Relaxed structures from a DFT study of one Zn atom on free-standing monolayer 1H-MoS2 with three empty S columns about one ring

They can include metastable forms and reference structures, such as a clean host or a free molecule. Learned potentials proposed many of the starting structures, and made any amorphous part.

A slab (Mo27S48Zn), relaxed in r2SCAN+rVV10:
76
Lattice="14.2758 8.2421 0 -14.2758 8.2421 0 0 0 17" pbc="T T F"
S 0.017 3.453 6.688
S -3.109 3.574 6.735
S 3.141 3.576 6.735
S -6.346 3.68 6.74
S 6.377 3.681 6.74
S -4.77 6.405 6.737
S -1.571 6.361 6.731
S 1.603 6.362 6.731
S 4.801 6.406 6.737
S -8.025 6.459 6.748
S 8.056 6.459 6.748
S 0.016 9.144 6.733
S -6.359 9.181 6.738
S -3.154 9.163 6.733
S 3.185 9.164 6.733
S 6.39 9.181 6.738
S -4.672 11.958 6.746
S -1.497 11.976 6.737
S 1.527 11.977 6.737
S 4.703 11.959 6.746
S -2.846 14.792 6.724
S 2.876 14.794 6.723
S -9.661 9.193 6.757
S 9.692 9.192 6.757
Mo -2.958 1.804 8.288
Mo 0.023 1.765 8.269
Mo 2.99 1.807 8.288
Mo -1.54 4.5 8.278
Mo 1.572 4.502 8.278
Mo -7.967 4.613 8.285
Mo -4.737 4.564 8.284
Mo 4.769 4.565 8.285
Mo -6.379 7.342 8.285
Mo -3.162 7.311 8.281
Mo 0.016 7.292 8.278
Mo 3.194 7.312 8.281
Mo 6.411 7.343 8.285
Mo -9.672 7.374 8.29
Mo 9.703 7.373 8.291
Mo -7.961 10.091 8.287
Mo -4.734 10.097 8.285
Mo -1.557 10.081 8.286
Mo 1.587 10.082 8.286
Mo 4.765 10.098 8.285
Mo 7.992 10.09 8.287
Mo -6.278 12.855 8.285
Mo -3.047 12.898 8.293
Mo 0.014 12.927 8.303
Mo 3.076 12.9 8.292
Mo -1.257 15.485 8.313
Mo 1.287 15.49 8.311
S -3.104 3.587 9.827
S 3.136 3.589 9.828
S -6.346 3.683 9.83
S 6.377 3.683 9.831
S -4.768 6.405 9.829
S -1.569 6.357 9.827
S 1.601 6.359 9.827
S 4.799 6.406 9.83
S -8.021 6.458 9.826
S 8.052 6.458 9.826
S 0.016 9.135 9.832
S -9.657 9.194 9.812
S -6.357 9.18 9.833
S -3.153 9.158 9.834
S 3.184 9.159 9.834
S 6.388 9.181 9.833
S 9.688 9.194 9.812
S -4.677 11.953 9.829
S -1.509 11.96 9.844
S 1.539 11.961 9.843
S 4.707 11.954 9.828
S 0.017 3.458 9.858
S -2.864 14.768 9.862
S 2.893 14.771 9.86
Zn 0.016 0.227 10.312

A slab (Mo27S48Zn), relaxed in r2SCAN+rVV10:
76
Lattice="14.2758 8.2421 0 -14.2758 8.2421 0 0 0 17" pbc="T T F"
S -0.043 3.306 6.724
S -3.157 3.547 6.738
S -1.584 6.305 6.747
S 1.564 6.275 6.749
S -7.981 6.42 6.732
S -4.764 6.388 6.734
S 4.754 6.357 6.739
S 8.003 6.429 6.747
S 11.371 6.593 6.725
S -9.625 9.144 6.736
S -0.003 9.118 6.741
S 3.145 9.121 6.738
S 6.342 9.141 6.734
S -6.344 9.168 6.738
S -3.147 9.155 6.739
S 9.605 9.169 6.738
S -7.917 11.895 6.741
S 4.706 11.913 6.732
S 7.909 11.896 6.734
S -4.671 11.959 6.749
S 1.524 11.975 6.737
S 2.983 14.742 6.689
S 3.114 3.492 6.758
S -1.486 12.009 6.759
Mo -0.237 1.582 8.312
Mo -1.583 4.427 8.293
Mo 1.533 4.391 8.291
Mo -4.768 4.546 8.287
Mo 4.741 4.515 8.288
Mo -0.005 7.248 8.286
Mo -9.607 7.323 8.279
Mo -6.363 7.322 8.283
Mo -3.165 7.29 8.286
Mo 3.152 7.258 8.286
Mo 6.36 7.306 8.286
Mo 9.63 7.366 8.294
Mo 12.765 7.622 8.314
Mo -11.233 9.898 8.288
Mo 11.186 10.003 8.305
Mo -7.955 10.06 8.286
Mo -4.728 10.093 8.287
Mo -1.558 10.088 8.289
Mo 1.567 10.07 8.286
Mo 4.734 10.06 8.283
Mo 7.935 10.065 8.287
Mo -6.299 12.832 8.286
Mo 6.306 12.822 8.279
Mo -3.056 12.928 8.292
Mo 3.111 12.871 8.279
Mo 0.066 12.99 8.289
Mo 1.524 15.59 8.27
S 3.117 3.494 9.813
S -3.165 3.564 9.845
S -1.586 6.312 9.83
S 1.565 6.279 9.827
S -7.985 6.419 9.828
S -4.768 6.39 9.836
S 4.755 6.359 9.834
S 7.996 6.427 9.83
S -9.617 9.134 9.828
S -0.001 9.117 9.832
S 3.146 9.123 9.831
S 6.337 9.144 9.836
S -6.345 9.165 9.831
S -3.148 9.154 9.834
S 9.586 9.168 9.845
S -7.915 11.894 9.832
S 4.704 11.916 9.828
S 7.902 11.9 9.833
S -4.674 11.956 9.827
S -1.487 12.006 9.813
S 1.538 11.973 9.828
S -0.054 3.332 9.862
S 11.341 6.59 9.864
S 2.987 14.74 9.859
Zn 0.187 16.353 10.311
